Relaxed point defects in C3ON2F3 (P21/c)

Each is one defect in a periodic cell, named by the atoms that it adds and removes. Nearby atoms may have rearranged, and its site needn't be the most stable one. Unless it was free, the lattice is the bulk crystal's, which may come from another functional.

One C vacancy (C35F36N24O12, charge +2), loosely relaxed in r2SCAN+rVV10:
107
Lattice="-1.9047 4.5815 8.4581 10.7264 4.5815 0.0726 1.9047 9.1631 -8.4581" pbc="T T T"
C 2.336 9.353 -7.986
C 8.731 11.436 -7.121
F 7.563 11.97 -6.741
C 3.781 9.247 -6.521
O 10.525 12.853 -6.265
F 6.079 9.473 -6.16
O 3.029 10.318 -6.241
C 9.82 11.716 -6.112
C 4.96 8.967 -5.624
F 5.117 7.639 -5.469
F 5.158 12.306 -5.394
N 11.514 12.831 -5.282
N 10.228 10.961 -5.144
C 11.285 11.695 -4.659
F 4.771 9.526 -4.418
F 7.972 13.276 -4.178
F 7.877 8.639 -4.126
C 1.398 6.694 -3.629
C 1.702 11.66 -3.367
N 2.901 12.049 -3.267
N 2.398 7.476 -3.101
F 7.564 10.564 -3.142
N 1.197 5.548 -3.02
C 7.73 13.767 -2.951
C 7.722 9.243 -2.936
F 6.6 13.211 -2.481
F 6.597 8.777 -2.358
O 9.668 7.905 -2.315
O 9.622 12.345 -2.318
C 2.792 6.735 -2.113
N 1.209 10.891 -2.139
F 4.471 10.87 -2.1
C 3.523 11.757 -2.092
O 2.137 5.572 -1.994
C 8.907 8.976 -2.045
C 8.89 13.444 -2.037
F 5.08 6.607 -1.63
N 10.6 12.258 -1.352
N 10.633 17.212 -1.449
N 10.646 7.87 -1.321
O 2.141 10.827 -1.342
F 3.768 12.731 -1.264
F 4.109 3.672 -1.076
C 3.903 7.018 -1.136
N 9.262 9.638 -0.992
N 9.292 14.087 -0.989
N 9.213 5.128 -0.944
F 3.98 8.344 -0.895
C 10.356 8.916 -0.582
C 10.353 13.31 -0.605
F 7.076 11.837 -0.069
F 3.69 6.384 0.031
F 7.168 16.55 0.142
C 0.468 9.053 0.438
C 0.442 4.712 0.483
F 7.24 7.187 0.458
N 1.528 3.996 0.926
N 1.509 13.184 0.873
N 1.518 8.397 0.985
F 6.695 9.962 0.993
F 10.177 15.752 1.049
N 0.283 10.161 1.136
C 6.847 11.286 1.14
N 0.147 1.222 1.234
N 0.152 5.786 1.185
F 6.668 14.694 1.183
F 5.694 11.795 1.614
F 6.716 5.444 1.661
C 6.98 6.755 1.703
O 8.747 12.661 1.824
C 1.875 4.69 1.96
C 1.874 9.127 1.999
C 7.987 11.584 2.082
O 1.123 5.777 2.186
F 5.884 7.389 2.153
O 8.986 8.036 2.181
O 1.152 10.267 2.163
F 4.145 5.032 2.432
F 4.121 9.507 2.355
C 8.166 7.05 2.602
N 9.706 12.71 2.84
C 3.026 4.456 2.9
C 3.05 8.958 2.948
N 9.977 8.152 3.115
N 8.325 10.936 3.148
F 3.265 7.669 3.185
C 9.405 11.667 3.579
N 8.514 6.53 3.74
C 9.653 7.244 4.017
F 2.753 5.001 4.109
F 2.801 9.601 4.095
F 5.827 8.778 4.404
C -0.534 6.716 4.665
N 0.561 7.412 5.115
N -0.861 5.665 5.382
F 5.654 5.929 5.429
F 5.52 10.678 5.438
C 5.699 9.363 5.607
O 7.718 8.08 6.071
C 0.873 6.738 6.174
F 4.619 8.853 6.219
O 0.088 5.673 6.404
C 6.929 9.099 6.436
F 3.155 6.446 6.612
C 2.017 6.952 7.132
C 8.443 9.034 7.848
F 1.78 6.312 8.294

One C vacancy (C35F36N24O12, charge -2), loosely relaxed in r2SCAN+rVV10:
107
Lattice="-1.9047 4.5815 8.4581 10.7264 4.5815 0.0726 1.9047 9.1631 -8.4581" pbc="T T T"
C 2.251 9.355 -7.799
C 8.763 11.256 -7.175
F 7.626 11.799 -6.687
O 10.651 12.603 -6.466
C 3.673 9.328 -6.319
C 9.913 11.509 -6.244
O 2.926 10.426 -6.101
F 5.976 9.562 -5.978
N 11.615 12.626 -5.462
C 4.838 9.092 -5.401
F 5.104 12.362 -5.284
N 10.255 10.827 -5.203
F 5.022 7.793 -5.138
C 11.339 11.551 -4.763
F 4.667 9.746 -4.245
F 8.014 13.263 -4.206
F 7.96 8.707 -4.088
C 1.405 6.608 -3.682
C 1.602 11.551 -3.634
N 2.615 12.387 -3.357
N 2.482 7.336 -3.246
F 7.489 10.579 -3.061
C 7.797 13.802 -2.984
N 1.084 5.578 -2.934
C 7.72 9.271 -2.886
N 1.43 10.475 -2.89
F 6.688 13.233 -2.477
F 6.609 8.706 -2.375
F 4.542 11.492 -2.368
O 9.763 12.528 -2.354
C 3.175 11.794 -2.25
C 2.79 6.704 -2.165
O 9.639 7.962 -2.199
C 8.974 13.574 -2.085
C 8.884 9.042 -1.962
O 2.024 5.631 -1.905
O 2.485 10.609 -1.947
F 5.043 6.304 -1.698
N 10.744 12.53 -1.342
C 3.942 6.958 -1.234
N 10.607 7.946 -1.196
F 4.096 3.492 -1.065
F 4.235 8.251 -1.146
F 3.205 12.618 -1.115
N 10.635 17.079 -1.134
N 9.294 14.244 -1.032
N 9.173 5.053 -0.855
N 9.227 9.726 -0.921
C 10.425 13.571 -0.606
C 10.315 9.009 -0.485
F 3.482 1.701 0.023
F 3.681 6.465 -0.007
F 7.025 11.911 0.021
F 7.088 16.397 0.078
F 7.011 7.213 0.259
C 0.507 9.414 0.443
C 0.393 4.798 0.585
N 1.69 8.854 0.739
N 1.484 4.082 1.007
F 6.572 10.041 1.057
F 3.116 10.663 1.092
N 1.419 13.22 1.109
F 6.645 14.524 1.114
N 0.052 10.394 1.202
C 6.784 11.358 1.224
N 0.062 1.274 1.35
N 0.09 5.844 1.316
F 6.714 5.35 1.363
C 6.863 6.681 1.493
C 2.165 9.734 1.686
F 5.662 11.906 1.725
O 8.768 12.617 1.907
F 5.722 7.176 2.013
O 8.708 8.134 2.033
C 1.813 4.743 2.07
O 1.091 10.504 2.176
C 7.939 11.595 2.163
F 4.121 4.957 2.296
O 1.048 5.811 2.321
C 8.036 7.026 2.36
F 4.29 9.399 2.783
C 3.016 4.504 2.94
C 2.965 9.155 2.881
N 9.701 12.626 2.942
F 2.834 7.813 2.978
N 9.714 8.262 3.009
N 8.207 10.944 3.247
N 8.455 6.422 3.422
C 9.324 11.615 3.688
C 9.523 7.221 3.792
F 2.924 5.165 4.101
F 2.566 9.679 4.07
F 6.208 8.629 4.378
C -0.667 6.646 4.801
N 0.499 7.238 5.218
F 5.643 5.953 5.317
F 5.645 10.496 5.38
N -1.122 5.7 5.591
C 5.873 9.181 5.557
F 4.718 8.616 5.973
C 0.719 6.598 6.32
O 7.78 7.912 6.308
C 6.975 8.953 6.545
O -0.193 5.67 6.618
F 2.971 6.127 6.813
C 1.875 6.769 7.264
C 8.379 8.954 8.047

One C vacancy (C35F36N24O12, charge +1, atomic moments summing to 0.7 μB), loosely relaxed in r2SCAN+rVV10:
107
Lattice="-1.9047 4.5815 8.4581 10.7264 4.5815 0.0726 1.9047 9.1631 -8.4581" pbc="T T T"
C 2.218 9.402 -7.838
C 8.694 11.417 -7.038
F 7.533 11.965 -6.656
C 3.661 9.304 -6.367
O 2.986 10.44 -6.157
O 10.479 12.844 -6.185
F 5.959 9.545 -6.049
C 9.792 11.697 -6.04
C 4.853 9.016 -5.495
F 5.038 7.685 -5.382
F 5.136 12.345 -5.32
N 11.495 12.808 -5.23
N 10.234 10.922 -5.103
C 11.301 11.653 -4.633
F 4.692 9.54 -4.273
F 8.03 13.336 -4.209
F 7.89 8.665 -4.088
C 1.44 6.625 -3.633
C 1.603 11.464 -3.53
N 2.501 7.362 -3.167
N 2.675 12.122 -3.203
F 7.556 10.586 -3.099
N 1.193 5.513 -2.979
C 7.79 13.81 -2.971
C 7.73 9.266 -2.895
N 1.282 10.381 -2.723
F 6.684 13.221 -2.494
O 9.697 12.404 -2.355
O 9.671 7.933 -2.261
F 6.614 8.784 -2.317
C 2.876 6.64 -2.16
F 4.388 10.995 -2.148
C 8.969 13.506 -2.076
O 2.158 5.52 -1.977
C 8.916 9.011 -2.004
C 3.151 11.489 -2.036
O 2.237 10.357 -1.771
F 5.156 6.396 -1.702
N 10.689 12.327 -1.403
N 10.65 7.906 -1.27
C 4.012 6.894 -1.202
N 10.58 17.157 -1.192
F 4.158 3.549 -1.024
F 4.169 8.21 -0.989
N 9.278 9.686 -0.962
F 3.139 12.282 -0.952
N 9.377 14.153 -1.035
N 9.18 5.18 -0.935
C 10.449 13.386 -0.666
C 10.368 8.963 -0.544
F 3.773 6.293 -0.019
F 7.125 12.008 -0.037
F 7.131 16.513 0.218
F 7.161 7.392 0.292
C 0.568 9.143 0.37
C 0.455 4.764 0.519
N 1.638 8.496 0.895
N 1.524 4.035 0.978
F 6.701 10.123 0.993
N 0.371 10.234 1.09
N 1.338 13.192 1.084
F 10.128 15.699 1.138
N 0.188 5.855 1.201
C 6.885 11.441 1.161
N 0.102 1.337 1.307
F 6.759 5.515 1.339
F 6.617 14.674 1.284
C 6.944 6.834 1.496
F 5.749 11.968 1.658
O 8.859 12.725 1.835
C 1.964 9.202 1.934
C 1.88 4.736 2.005
F 5.806 7.357 1.998
O 8.863 8.177 2.122
O 1.21 10.311 2.146
C 8.034 11.699 2.105
O 1.151 5.843 2.209
F 4.154 5.027 2.432
C 8.102 7.114 2.422
F 4.203 9.6 2.368
C 3.027 4.493 2.947
C 3.121 9.016 2.901
N 9.814 12.728 2.858
F 3.352 7.72 3.089
N 9.846 8.235 3.096
N 8.328 11.047 3.18
N 8.465 6.481 3.492
C 9.45 11.712 3.61
C 9.569 7.207 3.868
F 2.799 5.086 4.134
F 2.825 9.606 4.067
F 6.106 8.768 4.312
C -0.529 6.72 4.711
N 0.607 7.348 5.158
N -0.931 5.703 5.443
F 5.678 5.968 5.42
F 5.577 10.616 5.354
C 5.826 9.309 5.514
F 4.712 8.711 5.986
C 0.863 6.665 6.228
O 7.736 8.008 6.243
O 0.005 5.664 6.469
C 6.964 9.082 6.467
F 3.126 6.277 6.694
C 2.004 6.832 7.197
C 8.353 9.05 7.983
F 1.72 6.224 8.363

One C vacancy (C35F36N24O12, charge -1, atomic moments summing to 0.7 μB), loosely relaxed in r2SCAN+rVV10:
107
Lattice="-1.9047 4.5815 8.4581 10.7264 4.5815 0.0726 1.9047 9.1631 -8.4581" pbc="T T T"
C 2.248 9.389 -7.806
C 8.751 11.286 -7.182
F 7.616 11.83 -6.692
O 10.65 12.621 -6.468
C 3.677 9.351 -6.331
C 9.899 11.535 -6.244
O 2.922 10.438 -6.093
F 5.98 9.585 -5.994
N 11.611 12.64 -5.46
C 4.849 9.102 -5.425
F 5.093 12.371 -5.29
F 5.033 7.796 -5.191
N 10.237 10.852 -5.201
C 11.323 11.57 -4.758
F 4.677 9.729 -4.251
F 8.005 13.262 -4.19
F 7.94 8.698 -4.106
C 1.393 6.618 -3.68
C 1.613 11.526 -3.588
N 2.638 12.315 -3.303
N 2.474 7.345 -3.246
F 7.489 10.574 -3.075
C 7.777 13.794 -2.969
N 1.081 5.578 -2.942
C 7.714 9.262 -2.903
N 1.424 10.439 -2.821
F 6.659 13.229 -2.475
F 6.602 8.707 -2.383
F 4.511 11.369 -2.305
O 9.738 12.508 -2.333
C 2.796 6.694 -2.178
O 9.636 7.948 -2.221
C 3.193 11.709 -2.175
C 8.946 13.553 -2.059
C 8.88 9.028 -1.985
O 2.031 5.62 -1.923
O 2.449 10.515 -1.897
F 5.057 6.308 -1.718
C 3.954 6.945 -1.251
N 10.72 12.504 -1.334
N 10.602 7.929 -1.218
F 4.232 8.245 -1.153
F 4.117 3.535 -1.064
F 3.172 12.51 -1.066
N 10.627 17.093 -1.122
N 9.273 14.22 -1.004
N 9.182 5.084 -0.88
N 9.223 9.71 -0.943
C 10.401 13.541 -0.595
C 10.311 8.992 -0.507
F 3.496 1.736 0.014
F 3.695 6.45 -0.023
F 7.029 11.904 0.015
F 7.084 16.43 0.075
F 7.047 7.234 0.296
C 0.506 9.392 0.438
C 0.388 4.787 0.562
N 1.701 8.876 0.705
N 1.484 4.079 0.984
F 6.589 10.034 1.059
F 3.127 10.628 1.095
N 1.425 13.255 1.089
F 6.636 14.554 1.105
N 0.068 10.386 1.222
C 6.792 11.354 1.22
N 0.083 5.835 1.29
N 0.051 1.293 1.361
F 6.74 5.363 1.384
C 6.885 6.693 1.52
C 2.194 9.754 1.676
F 5.662 11.894 1.715
O 8.761 12.638 1.903
C 1.819 4.749 2.039
F 5.742 7.185 2.037
O 8.746 8.128 2.081
O 1.097 10.546 2.141
C 7.944 11.605 2.158
F 4.126 4.968 2.303
O 1.046 5.812 2.291
C 8.055 7.029 2.404
F 4.253 9.339 2.824
C 3.013 4.515 2.923
C 2.925 9.139 2.903
N 9.699 12.653 2.935
F 2.724 7.811 2.98
N 9.746 8.244 3.049
N 8.224 10.954 3.239
N 8.463 6.421 3.47
C 9.333 11.636 3.68
C 9.534 7.21 3.833
F 2.892 5.172 4.086
F 2.509 9.689 4.066
F 6.251 8.636 4.354
C -0.652 6.669 4.791
N 0.486 7.301 5.228
F 5.64 5.947 5.342
F 5.66 10.5 5.341
C 5.891 9.19 5.525
N -1.066 5.682 5.553
F 4.735 8.617 5.926
C 0.733 6.645 6.314
O 7.779 7.914 6.316
C 6.982 8.969 6.53
O -0.135 5.665 6.583
F 2.978 6.165 6.8
C 1.889 6.818 7.259
C 8.378 8.985 8.039

One O vacancy (C36F36N24O11, charge -1, atomic moments summing to 0.6 μB), loosely relaxed in r2SCAN+rVV10:
107
Lattice="-1.9047 4.5815 8.4581 10.7264 4.5815 0.0726 1.9047 9.1631 -8.4581" pbc="T T T"
C 2.474 9.06 -8.003
C 8.729 11.396 -7.133
N 2.555 10.012 -6.988
C 3.616 9.172 -6.672
F 7.589 11.969 -6.692
O 10.591 12.732 -6.334
C 9.847 11.632 -6.159
F 5.756 9.819 -5.841
C 4.571 9.206 -5.536
F 5.095 12.457 -5.287
N 11.523 12.738 -5.304
F 4.909 7.949 -5.139
N 10.171 10.921 -5.129
C 11.233 11.645 -4.64
F 4.073 9.857 -4.454
F 8.05 8.642 -4.169
F 8.088 13.294 -4.165
C 1.425 11.224 -3.683
C 1.303 6.663 -3.574
F 7.609 10.528 -3.151
N 2.495 11.946 -3.218
N 2.385 7.379 -3.121
C 7.79 9.209 -2.977
N 1.097 10.178 -2.961
C 7.781 13.829 -2.966
N 1.011 5.587 -2.882
F 6.637 8.689 -2.509
F 6.657 13.228 -2.525
O 9.693 7.88 -2.232
C 2.798 11.285 -2.15
O 9.695 12.548 -2.199
C 2.726 6.683 -2.09
C 8.92 8.953 -2.015
C 8.907 13.613 -1.996
O 1.974 5.594 -1.871
O 2.029 10.211 -1.925
F 5.086 10.975 -1.869
F 4.985 6.305 -1.592
C 3.989 11.498 -1.26
N 10.633 16.945 -1.346
N 10.652 7.879 -1.219
N 10.639 12.561 -1.173
C 3.871 6.923 -1.148
F 4.229 12.801 -1.055
F 4.096 3.626 -1.008
F 4.138 8.23 -1.028
N 9.244 9.645 -0.974
N 9.205 14.312 -0.953
N 9.305 5.003 -0.92
C 10.338 8.946 -0.521
C 10.303 13.63 -0.486
F 3.852 10.871 -0.085
F 3.609 1.757 0.015
F 7.154 7.357 0.049
F 3.585 6.424 0.073
F 7.107 11.922 0.075
F 7.119 16.519 0.128
C 0.403 4.787 0.542
C 0.337 9.459 0.601
N 1.666 12.822 0.787
N 1.518 4.118 0.982
N 1.483 8.823 1.011
F 6.626 5.504 1.085
F 6.6 10.078 1.138
N 0.057 5.839 1.25
F 6.594 14.664 1.161
C 6.905 6.806 1.253
C 6.837 11.392 1.286
N -0.067 10.437 1.378
F 5.801 7.404 1.758
F 5.721 11.977 1.757
O 8.884 8.039 1.92
C 1.816 4.81 2.03
O 8.75 12.7 2.017
C 1.745 9.465 2.102
C 8.073 7.003 2.176
C 7.985 11.622 2.229
O 1.013 5.86 2.261
O 0.876 10.434 2.398
F 4.075 5.186 2.558
F 4.014 9.834 2.572
N 9.837 8.046 2.94
C 2.942 4.595 3.001
C 2.899 9.24 3.036
N 9.706 12.7 3.031
N 8.372 6.34 3.241
F 3.155 7.924 3.169
N 8.313 10.924 3.266
C 9.492 7.012 3.671
C 9.398 11.631 3.726
F 2.638 5.147 4.195
F 6.043 8.814 4.346
F 2.629 9.75 4.253
C -0.543 6.646 4.8
F 5.612 5.97 5.328
N 0.525 7.363 5.282
N -0.841 5.559 5.474
F 5.601 10.608 5.515
C 5.836 9.285 5.594
O 7.725 7.896 6.136
F 4.713 8.694 6.065
C 0.85 6.653 6.314
O 0.1 5.561 6.495
C 7.01 8.977 6.471
F 3.119 6.341 6.815
C 1.973 6.889 7.285
C 8.5 8.821 7.918

One N vacancy (C36F36N23O12, charge +1), loosely relaxed in r2SCAN+rVV10:
107
Lattice="-1.9047 4.5815 8.4581 10.7264 4.5815 0.0726 1.9047 9.1631 -8.4581" pbc="T T T"
N 3.214 9.098 -7.276
C 8.763 11.415 -7.237
F 7.643 11.997 -6.769
O 10.716 12.685 -6.525
C 9.911 11.635 -6.288
C 3.68 9.772 -6.085
F 6.012 9.648 -6.014
O 3.099 10.748 -5.752
F 4.912 7.839 -5.486
N 11.673 12.669 -5.507
C 4.918 9.172 -5.407
N 10.22 10.949 -5.239
F 5.207 12.446 -5.239
C 11.331 11.621 -4.791
F 8.02 13.236 -4.176
F 8.036 8.663 -4.06
F 4.909 9.558 -4.133
C 1.369 6.636 -3.701
C 1.35 11.22 -3.728
N 2.469 7.325 -3.25
N 2.375 11.976 -3.207
N 1.113 10.089 -3.102
N 1.018 5.6 -2.972
F 7.567 10.527 -3.017
C 7.766 13.768 -2.967
C 7.797 9.216 -2.854
F 6.653 13.194 -2.475
F 6.683 8.648 -2.349
C 2.756 6.657 -2.18
C 2.745 11.238 -2.213
O 9.682 12.454 -2.25
O 9.678 7.871 -2.108
O 2.052 10.096 -2.072
C 8.927 13.54 -2.037
O 1.955 5.609 -1.944
C 8.949 8.98 -1.919
F 5.017 6.336 -1.67
F 4.97 10.894 -1.525
N 10.581 16.811 -1.452
N 10.653 12.46 -1.253
C 3.88 6.896 -1.208
C 3.823 11.505 -1.198
N 10.634 7.865 -1.09
F 4.049 12.825 -1.09
F 4.099 8.211 -1.042
N 9.279 14.251 -1.014
F 4.041 3.606 -0.935
N 9.296 9.689 -0.896
C 10.365 13.54 -0.564
C 10.36 8.963 -0.422
F 3.599 6.35 -0.012
F 7.097 7.332 0.026
F 3.425 11.047 0.015
F 7.149 11.988 0.049
F 7.141 16.537 0.017
F 3.537 1.72 0.056
C 0.53 13.427 0.372
C 0.448 9.376 0.488
C 0.425 4.784 0.649
N 1.461 8.619 1.021
N 1.507 4.075 1.113
F 6.552 5.51 1.103
F 6.622 10.129 1.072
N 0.24 10.533 1.084
F 6.616 14.687 1.062
C 6.798 6.822 1.237
C 6.857 11.439 1.242
N 0.119 5.857 1.341
F 5.682 7.426 1.686
F 5.719 12.01 1.697
O 8.659 8.172 2.014
C 1.843 9.367 2.003
O 8.782 12.719 1.997
C 1.839 4.781 2.145
O 1.182 10.53 2.115
C 7.937 7.054 2.192
C 7.981 11.665 2.217
O 1.073 5.86 2.355
F 4.084 9.738 2.533
F 4.091 5.212 2.597
N 9.624 8.167 3.022
C 2.964 9.133 2.98
N 9.711 12.714 3.034
C 3.001 4.586 3.079
F 3.213 7.828 3.126
N 8.31 6.322 3.19
N 8.265 10.983 3.277
C 9.369 7.055 3.673
C 9.36 11.665 3.747
F 2.656 9.66 4.182
F 2.719 5.099 4.292
F 6.023 8.834 4.336
C -0.616 6.671 4.844
F 5.623 5.921 5.345
N 0.49 7.343 5.306
N -0.971 5.626 5.558
C 5.802 9.275 5.584
F 5.627 10.598 5.567
O 7.698 7.831 6.08
F 4.694 8.686 6.059
C 0.781 6.661 6.361
C 6.978 8.911 6.464
O -0.028 5.612 6.589
F 3.051 6.33 6.855
C 1.916 6.882 7.324
N 7.39 9.454 7.564
C 8.446 8.633 7.854

One N vacancy (C36F36N23O12, charge -1), loosely relaxed in r2SCAN+rVV10:
107
Lattice="-1.9047 4.5815 8.4581 10.7264 4.5815 0.0726 1.9047 9.1631 -8.4581" pbc="T T T"
C 8.787 11.417 -7.274
N 2.947 9.304 -7.063
F 7.641 11.993 -6.849
O 10.615 12.78 -6.441
C 9.895 11.658 -6.29
F 5.944 9.635 -6.177
C 3.563 9.772 -5.987
C 4.855 9.06 -5.588
F 5.337 12.393 -5.362
N 11.535 12.791 -5.397
N 10.223 10.939 -5.268
O 3.127 10.662 -5.236
C 11.263 11.677 -4.754
F 5.044 9.134 -4.255
F 7.989 8.62 -4.065
F 8.066 13.171 -4.148
C 1.322 6.688 -3.681
C 1.258 11.303 -3.586
N 2.407 7.39 -3.213
N 2.304 12.036 -3.082
N 1.013 5.613 -2.99
F 7.545 10.473 -2.996
N 0.971 10.205 -2.928
C 7.777 13.713 -2.948
C 7.788 9.158 -2.847
F 6.656 13.12 -2.485
O 9.793 7.912 -2.254
F 6.696 8.588 -2.303
C 2.728 6.688 -2.178
O 9.717 12.449 -2.218
C 2.65 11.308 -2.08
O 1.965 5.606 -1.971
C 8.978 8.933 -1.961
C 8.919 13.503 -1.994
O 1.925 10.191 -1.91
F 4.995 6.342 -1.665
F 4.897 10.873 -1.547
N 10.772 7.899 -1.259
C 3.86 6.916 -1.215
N 10.673 12.464 -1.205
F 4.142 3.656 -1.149
C 3.787 11.52 -1.129
N 10.591 17.05 -1.057
N 9.244 5.146 -0.99
F 4.094 8.225 -1.047
F 4.09 12.822 -1.008
N 9.293 9.583 -0.889
N 9.223 14.193 -0.946
C 10.422 8.909 -0.493
C 10.333 13.519 -0.499
F 3.646 1.809 -0.088
F 3.573 6.371 -0.014
F 7.106 11.906 0.013
F 7.185 16.536 -0.013
F 7.1 7.335 0.068
F 3.471 11.038 0.093
C 0.539 0.566 0.324
C 0.477 4.709 0.589
C 0.388 9.35 0.575
N 1.569 4.008 1.039
N 1.493 8.67 1.026
F 6.654 14.685 1.027
F 6.565 5.502 1.133
F 6.57 10.079 1.09
C 6.827 11.39 1.226
N 0.153 5.765 1.302
C 6.819 6.813 1.275
N 0.047 10.399 1.289
F 5.69 7.407 1.725
F 5.71 11.99 1.684
O 8.754 12.683 1.93
O 8.732 8.116 2.001
C 1.882 4.69 2.091
C 1.793 9.359 2.077
C 7.953 7.049 2.23
C 7.974 11.62 2.168
O 1.103 5.759 2.321
O 0.993 10.409 2.307
F 4.075 9.68 2.543
F 2.994 12.33 2.518
F 4.097 5.243 2.604
N 9.708 12.692 2.946
C 3.043 4.502 3.028
N 9.659 8.147 3.047
C 2.937 9.144 3.029
F 3.151 7.833 3.228
N 8.289 10.942 3.22
N 8.25 6.385 3.297
C 9.387 11.641 3.665
C 9.328 7.101 3.769
F 2.677 9.727 4.215
F 2.712 4.936 4.263
F 6.187 8.651 4.309
C -0.542 6.665 4.73
N 0.539 7.381 5.182
F 5.615 5.856 5.346
F 5.641 10.502 5.341
N -0.826 5.582 5.419
C 5.885 9.19 5.512
F 4.736 8.61 5.932
C 0.883 6.673 6.211
O 7.728 7.862 6.323
O 0.136 5.584 6.417
C 7 8.966 6.486
F 3.157 6.351 6.719
C 2.013 6.917 7.169
C 8.427 9.04 8.008

One F vacancy (C36F35N24O12, charge +1), relaxed in r2SCAN+rVV10:
107
Lattice="-1.9047 4.5815 8.4581 10.7264 4.5815 0.0726 1.9047 9.1631 -8.4581" pbc="T T T"
C 2.32 9.31 -7.89
C 8.724 11.418 -7.177
F 7.603 11.973 -6.672
O 10.671 12.717 -6.503
C 3.613 9.233 -6.287
C 9.885 11.659 -6.248
O 2.885 10.369 -6.129
N 11.64 12.718 -5.501
F 5.175 7.808 -5.283
F 5.047 12.327 -5.302
C 4.489 8.873 -5.249
N 10.216 10.983 -5.198
C 11.324 11.671 -4.774
F 8.015 8.715 -4.168
F 4.663 9.621 -4.236
F 8.052 13.264 -4.151
C 1.391 6.694 -3.702
C 1.335 11.256 -3.658
N 2.523 7.36 -3.283
N 2.427 11.958 -3.202
F 7.524 10.554 -3.094
N 1.033 5.68 -2.951
C 7.769 9.243 -2.951
N 1.023 10.19 -2.955
C 7.784 13.805 -2.946
F 6.639 8.664 -2.483
F 6.658 13.232 -2.473
C 2.811 6.702 -2.202
O 9.674 7.92 -2.229
C 2.744 11.272 -2.153
O 9.709 12.503 -2.239
C 8.912 9.001 -2.009
C 8.93 13.567 -2.001
O 1.99 5.683 -1.941
O 1.973 10.197 -1.935
F 5.074 6.36 -1.712
F 5.01 10.938 -1.687
C 3.948 6.933 -1.242
N 10.624 7.913 -1.21
C 3.885 11.504 -1.2
N 10.667 12.492 -1.23
N 10.67 17.062 -1.24
F 4.177 8.251 -1.092
F 4.114 3.638 -0.987
N 9.272 5.085 -0.95
N 9.236 9.691 -0.966
F 4.11 12.814 -1.028
N 9.253 14.247 -0.949
C 10.318 8.981 -0.507
C 10.347 13.543 -0.509
F 3.591 1.767 0.022
F 3.668 6.399 -0.043
F 3.62 10.95 0
F 7.09 7.378 0.068
F 7.077 11.973 0.086
F 7.058 16.543 0.076
C 0.379 4.786 0.572
C 0.414 9.349 0.566
N 1.452 4.057 1.03
N 1.484 8.621 1.029
F 6.595 5.519 1.106
F 6.579 10.123 1.134
N 1.419 13.146 1.082
F 6.596 14.683 1.13
N 0.127 1.25 1.285
N 0.088 5.855 1.275
C 6.818 6.832 1.269
N 0.133 10.433 1.255
C 6.824 11.431 1.289
F 5.693 7.399 1.745
F 5.696 12.01 1.774
O 8.732 8.14 2.006
O 8.75 12.729 2.008
C 1.79 4.746 2.072
C 1.827 9.31 2.065
C 7.96 7.065 2.223
C 7.972 11.66 2.233
O 1.043 5.834 2.29
O 1.092 10.414 2.273
F 4.087 9.671 2.545
F 4.061 5.049 2.555
C 2.928 4.492 3.02
N 9.686 8.142 3.021
C 2.968 9.078 3.017
N 9.705 12.73 3.022
F 3.212 7.775 3.181
N 8.289 6.368 3.263
N 8.292 10.971 3.279
C 9.373 7.076 3.723
C 9.386 11.669 3.73
F 2.668 5.011 4.232
F 2.691 9.635 4.217
F 6.147 8.681 4.311
C -0.561 6.687 4.811
N 0.528 7.385 5.275
F 5.648 5.955 5.36
F 5.652 10.535 5.36
N -0.885 5.624 5.514
C 5.883 9.222 5.513
F 4.764 8.65 5.994
O 7.809 7.916 6.221
C 0.84 6.694 6.322
O 0.062 5.623 6.538
C 7.034 8.989 6.457
F 3.102 6.342 6.819
C 1.976 6.913 7.283
C 8.456 8.954 7.936
